Relaxed structures from a DFT study of Ni(CH2CHCH2)2 adsorbed on Al/Ni-terminated NiAl(110)

They can include metastable forms and reference structures, such as a clean host or a free molecule. Learned potentials proposed many of the starting structures, and made any amorphous part.

A slab (Al32C6H10Ni33), relaxed in rev-vdW-DF2 with the first 32 atoms held:
81
Lattice="9.9787 0 0 -3.3262 9.408 0 0 0 25" pbc="T T F"
Ni 0 0 6
Al 2.495 0 6
Ni 4.989 0 6
Al 7.484 0 6
Al -0.832 2.352 6
Ni 1.663 2.352 6
Al 4.158 2.352 6
Ni 6.652 2.352 6
Ni -1.663 4.704 6
Al 0.832 4.704 6
Ni 3.326 4.704 6
Al 5.821 4.704 6
Al -2.495 7.056 6
Ni 0 7.056 6
Al 2.495 7.056 6
Ni 4.989 7.056 6
Al 0.832 1.176 8.037
Ni 3.326 1.176 8.037
Al 5.821 1.176 8.037
Ni 8.316 1.176 8.037
Ni 0 3.528 8.037
Al 2.495 3.528 8.037
Ni 4.989 3.528 8.037
Al 7.484 3.528 8.037
Al -0.832 5.88 8.037
Ni 1.663 5.88 8.037
Al 4.158 5.88 8.037
Ni 6.653 5.88 8.037
Ni -1.663 8.232 8.037
Al 0.832 8.232 8.037
Ni 3.326 8.232 8.037
Al 5.821 8.232 8.037
Al 2.5 0.004 10.041
Ni 1.677 2.367 10.01
Al 0.836 4.708 10.045
Ni 3.339 4.687 10.046
Al 5.825 4.678 10.049
Ni 0.007 7.042 10.037
Al 2.5 7.046 10.045
Ni 5.008 7.058 10.037
Ni 1.662 9.39 10.006
Al 4.162 9.387 10.03
Al -0.818 2.346 10.051
Ni 6.675 2.349 10.063
Al 4.178 2.355 10.074
Ni -1.661 4.707 10.101
Al -2.476 7.068 10.063
Ni 6.643 9.375 10.064
Ni 8.326 1.097 11.936
Ni 6.612 5.919 11.914
Ni 3.34 1.165 11.967
Ni 0.015 3.554 11.965
Ni 1.657 5.87 11.974
Ni 3.361 8.226 11.964
Ni -1.628 8.289 11.991
Al 5.821 1.107 12.092
Al 0.84 1.208 12.1
Ni 4.998 3.522 12.053
Al 4.129 5.903 12.093
Al 0.854 8.222 12.145
Al 2.496 3.514 12.159
Al 7.527 3.467 12.2
Al -0.834 5.925 12.263
Al 5.855 8.184 12.49
H 5.287 3.702 13.949
Ni 7.545 6.864 13.933
C 6.413 3.772 13.957
H 6.72 2.859 14.503
H 5.968 9.391 14.502
H -1.348 9.238 14.6
H -1.062 4.57 14.662
C 6.811 4.992 14.743
C 6.009 8.325 14.787
C -1.832 5.229 15.079
H 5.04 7.968 15.152
C -1.516 8.352 15.211
H 6.024 5.429 15.372
C -2.809 7.951 15.565
H -0.659 8.013 15.796
H -1.552 5.702 16.021
H 7.024 7.289 16.425

A slab (Al32C6H10Ni33), relaxed in rev-vdW-DF2 with the first 32 atoms held:
81
Lattice="9.9787 0 0 -3.3262 9.408 0 0 0 25" pbc="T T F"
Ni 0 0 6
Al 2.495 0 6
Ni 4.989 0 6
Al 7.484 0 6
Al -0.832 2.352 6
Ni 1.663 2.352 6
Al 4.158 2.352 6
Ni 6.652 2.352 6
Ni -1.663 4.704 6
Al 0.832 4.704 6
Ni 3.326 4.704 6
Al 5.821 4.704 6
Al -2.495 7.056 6
Ni 0 7.056 6
Al 2.495 7.056 6
Ni 4.989 7.056 6
Al 0.832 1.176 8.037
Ni 3.326 1.176 8.037
Al 5.821 1.176 8.037
Ni 8.316 1.176 8.037
Ni 0 3.528 8.037
Al 2.495 3.528 8.037
Ni 4.989 3.528 8.037
Al 7.484 3.528 8.037
Al -0.832 5.88 8.037
Ni 1.663 5.88 8.037
Al 4.158 5.88 8.037
Ni 6.653 5.88 8.037
Ni -1.663 8.232 8.037
Al 0.832 8.232 8.037
Ni 3.326 8.232 8.037
Al 5.821 8.232 8.037
Ni 0.011 0.004 10.013
Al 2.498 0.009 10.036
Ni 4.988 -0.001 10.01
Al 7.486 0.001 10.027
Al 4.135 2.334 10.016
Ni 1.634 2.366 10.046
Ni 6.649 2.36 10.038
Ni 3.344 4.699 10.022
Al 2.502 7.061 10.018
Ni 5.002 7.051 10.04
Al 9.138 2.365 10.067
Al 0.816 4.703 10.084
Al 5.841 4.723 10.119
Ni 8.294 4.725 10.087
Ni -0.007 7.044 10.057
Al 7.478 7.037 10.124
Ni 4.92 3.42 11.921
Ni 1.739 5.93 11.945
Ni 3.34 8.22 11.933
Ni 8.303 1.118 11.962
Ni 3.314 1.186 11.977
Ni -0.033 3.532 12.045
Ni -1.618 8.315 11.967
Al 5.811 1.129 12.146
Al 2.482 3.544 12.14
Al 4.193 5.864 12.127
Al 0.859 8.262 12.143
Al 5.847 8.252 12.085
Al 0.824 1.185 12.152
Al 7.443 3.426 12.158
Al -0.783 5.96 12.223
Ni 6.642 5.881 12.286
Ni 8.327 4.624 13.982
C 5.576 6.163 14.076
H 4.55 5.77 14.272
H 5.855 3.425 14.429
H 0.769 5.89 14.392
H 5.537 7.218 14.386
H 0.58 3.295 14.555
C 6.562 5.411 14.882
C -0.185 5.909 14.928
C 6.599 4.01 14.982
C -0.299 3.469 15.179
H -0.493 6.898 15.276
H 7.067 6.012 15.645
H -0.705 2.588 15.68
C -0.57 4.76 15.669
H 6.979 3.528 15.884
H -1.232 4.876 16.533

A slab (Al32C6H10Ni33), relaxed in rev-vdW-DF2 with the first 32 atoms held:
81
Lattice="9.9787 0 0 -3.3262 9.408 0 0 0 25" pbc="T T F"
Ni 0 0 6
Al 2.495 0 6
Ni 4.989 0 6
Al 7.484 0 6
Al -0.832 2.352 6
Ni 1.663 2.352 6
Al 4.158 2.352 6
Ni 6.652 2.352 6
Ni -1.663 4.704 6
Al 0.832 4.704 6
Ni 3.326 4.704 6
Al 5.821 4.704 6
Al -2.495 7.056 6
Ni 0 7.056 6
Al 2.495 7.056 6
Ni 4.989 7.056 6
Al 0.832 1.176 8.037
Ni 3.326 1.176 8.037
Al 5.821 1.176 8.037
Ni 8.316 1.176 8.037
Ni 0 3.528 8.037
Al 2.495 3.528 8.037
Ni 4.989 3.528 8.037
Al 7.484 3.528 8.037
Al -0.832 5.88 8.037
Ni 1.663 5.88 8.037
Al 4.158 5.88 8.037
Ni 6.653 5.88 8.037
Ni -1.663 8.232 8.037
Al 0.832 8.232 8.037
Ni 3.326 8.232 8.037
Al 5.821 8.232 8.037
Ni 0.012 0.014 10.003
Ni 1.664 2.344 10.021
Al -0.832 2.352 10.045
Ni 6.652 2.36 10.021
Ni 8.303 4.69 10.003
Al -2.495 7.056 10.037
Al 2.503 0.002 10.053
Al 7.486 0.001 10.057
Al 4.158 2.352 10.051
Al 0.83 4.703 10.058
Ni 3.325 4.719 10.058
Al 5.813 4.703 10.052
Ni 4.967 7.035 10.076
Ni 0.022 7.078 10.076
Al 2.494 7.056 10.07
Ni 1.664 9.393 10.058
Ni 3.338 1.155 11.973
Ni 8.331 1.202 11.971
Ni -0.016 3.503 11.971
Ni 4.977 3.55 11.974
Ni 1.647 5.857 11.999
Ni 6.625 5.886 11.956
Ni -1.636 8.227 11.956
Ni 3.342 8.255 11.998
Al 5.827 1.205 12.129
Al 2.488 3.5 12.129
Al -0.872 5.849 12.077
Al 5.861 8.263 12.077
Al 0.843 1.167 12.166
Al 7.472 3.537 12.166
Al 4.091 5.897 12.321
Al 0.897 8.216 12.32
H 5.264 6.361 14.199
Ni 2.494 7.058 14.186
H -0.278 7.756 14.197
H 0.617 5.181 14.461
H 4.37 8.936 14.459
C 4.311 6.161 14.724
C 0.675 7.957 14.721
H 4.268 5.126 15.078
H 0.718 8.992 15.074
C 1.155 5.595 15.314
C 3.831 8.523 15.312
C 1.085 6.932 15.66
C 3.901 7.186 15.66
H 1.598 4.873 16.004
H 3.388 9.246 16.001
H 3.529 6.868 16.637
H 1.456 7.253 16.636

A slab (Al32C6H10Ni33), relaxed in rev-vdW-DF2 with the first 32 atoms held:
81
Lattice="9.9787 0 0 -3.3262 9.408 0 0 0 25" pbc="T T F"
Ni 0 0 6
Al 2.495 0 6
Ni 4.989 0 6
Al 7.484 0 6
Al -0.832 2.352 6
Ni 1.663 2.352 6
Al 4.158 2.352 6
Ni 6.652 2.352 6
Ni -1.663 4.704 6
Al 0.832 4.704 6
Ni 3.326 4.704 6
Al 5.821 4.704 6
Al -2.495 7.056 6
Ni 0 7.056 6
Al 2.495 7.056 6
Ni 4.989 7.056 6
Al 0.832 1.176 8.037
Ni 3.326 1.176 8.037
Al 5.821 1.176 8.037
Ni 8.316 1.176 8.037
Ni 0 3.528 8.037
Al 2.495 3.528 8.037
Ni 4.989 3.528 8.037
Al 7.484 3.528 8.037
Al -0.832 5.88 8.037
Ni 1.663 5.88 8.037
Al 4.158 5.88 8.037
Ni 6.653 5.88 8.037
Ni -1.663 8.232 8.037
Al 0.832 8.232 8.037
Ni 3.326 8.232 8.037
Al 5.821 8.232 8.037
Al 2.507 0.009 10.04
Al 4.145 2.346 10.048
Ni 6.628 2.322 9.998
Al 9.146 2.332 10.03
Ni 5.042 7.042 10.038
Al 2.518 7.057 10.034
Ni -3.31 9.383 10.018
Ni 1.672 9.406 10.019
Al 4.164 9.393 10.027
Ni 1.669 2.364 10.063
Ni -1.622 4.718 10.07
Al 0.853 4.704 10.092
Ni 3.325 4.683 10.067
Al 5.85 4.707 10.09
Al -2.472 7.032 10.073
Ni -0.004 7.051 10.067
Ni 8.291 1.14 11.949
Ni 3.319 1.192 11.98
Ni -0.04 3.458 11.971
Ni 4.935 3.482 11.966
Al 7.442 3.46 12.033
Ni 1.743 5.955 11.997
Ni 3.356 8.24 11.955
Ni -1.624 8.28 11.953
Al 0.821 1.162 12.145
Al 4.223 5.871 12.089
Ni 6.795 5.89 12.127
Al 0.858 8.26 12.147
Al 5.818 8.252 12.113
Al 5.811 1.163 12.177
Al -0.731 5.851 12.288
Al 2.427 3.535 12.422
Ni 0.776 4.708 13.942
C -2.095 6.13 14.032
H 6.858 5.753 14.233
H -2.06 7.192 14.308
H 8.394 3.311 14.392
H 3.463 3.737 14.5
H 2.871 6.325 14.517
C 2.423 3.615 14.849
C -1.064 5.38 14.825
C -0.934 3.99 14.948
H 2.232 2.603 15.218
C 2.034 6.036 15.151
C 1.878 4.719 15.599
H -0.606 5.997 15.605
H 1.552 6.859 15.682
H -0.533 3.556 15.865
H 1.26 4.516 16.479

A slab (Al32C6H10Ni33), relaxed in rev-vdW-DF2 with the first 32 atoms held:
81
Lattice="9.9787 0 0 -3.3262 9.408 0 0 0 25" pbc="T T F"
Ni 0 0 6
Al 2.495 0 6
Ni 4.989 0 6
Al 7.484 0 6
Al -0.832 2.352 6
Ni 1.663 2.352 6
Al 4.158 2.352 6
Ni 6.652 2.352 6
Ni -1.663 4.704 6
Al 0.832 4.704 6
Ni 3.326 4.704 6
Al 5.821 4.704 6
Al -2.495 7.056 6
Ni 0 7.056 6
Al 2.495 7.056 6
Ni 4.989 7.056 6
Al 0.832 1.176 8.037
Ni 3.326 1.176 8.037
Al 5.821 1.176 8.037
Ni 8.316 1.176 8.037
Ni 0 3.528 8.037
Al 2.495 3.528 8.037
Ni 4.989 3.528 8.037
Al 7.484 3.528 8.037
Al -0.832 5.88 8.037
Ni 1.663 5.88 8.037
Al 4.158 5.88 8.037
Ni 6.653 5.88 8.037
Ni -1.663 8.232 8.037
Al 0.832 8.232 8.037
Ni 3.326 8.232 8.037
Al 5.821 8.232 8.037
Al 2.473 0.011 10.036
Ni 4.977 0.003 10.035
Al 4.139 2.36 10.046
Al 0.843 4.718 10.035
Ni 3.347 4.709 10.012
Al 5.832 4.696 10.033
Al -2.484 7.049 10.036
Ni 4.985 7.048 10.014
Ni 0.001 7.082 9.993
Al 2.502 7.066 10.046
Al 4.144 9.403 10.033
Ni 9.959 0.032 10.084
Ni 1.637 2.338 10.061
Ni 6.662 2.356 10.072
Ni 8.307 4.666 10.077
Al 9.127 2.339 10.19
Ni 6.68 5.817 11.949
Ni 3.267 1.16 11.97
Ni 5.039 3.547 11.966
Ni 0.126 3.673 12.022
Ni 1.708 5.924 11.963
Ni 3.347 8.174 12.013
Ni -1.664 8.277 11.962
Al 5.699 1.21 12.087
Al 2.556 3.542 12.126
Al -0.806 5.943 12.082
Al 5.885 8.117 12.053
Al 0.801 8.226 12.127
Ni 8.073 0.9 12.157
Al 4.187 5.845 12.159
Al 0.759 1.24 12.295
Al 7.562 3.484 12.346
C 6.984 0.228 13.846
Ni 9.141 2.301 13.9
H 3.547 8.527 13.992
H 5.981 0.624 14.131
H 8.071 4.91 14.399
H 0.722 4.419 14.474
H 6.428 9.07 14.455
C 7.95 0.834 14.807
C 7.984 3.915 14.85
C 9.29 0.489 14.999
C 0.451 3.558 15.088
H 6.99 3.723 15.266
H 7.465 1.408 15.604
H 1.277 3.069 15.608
C -0.862 3.406 15.565
H -0.202 0.73 15.946
H 8.943 2.776 16.443
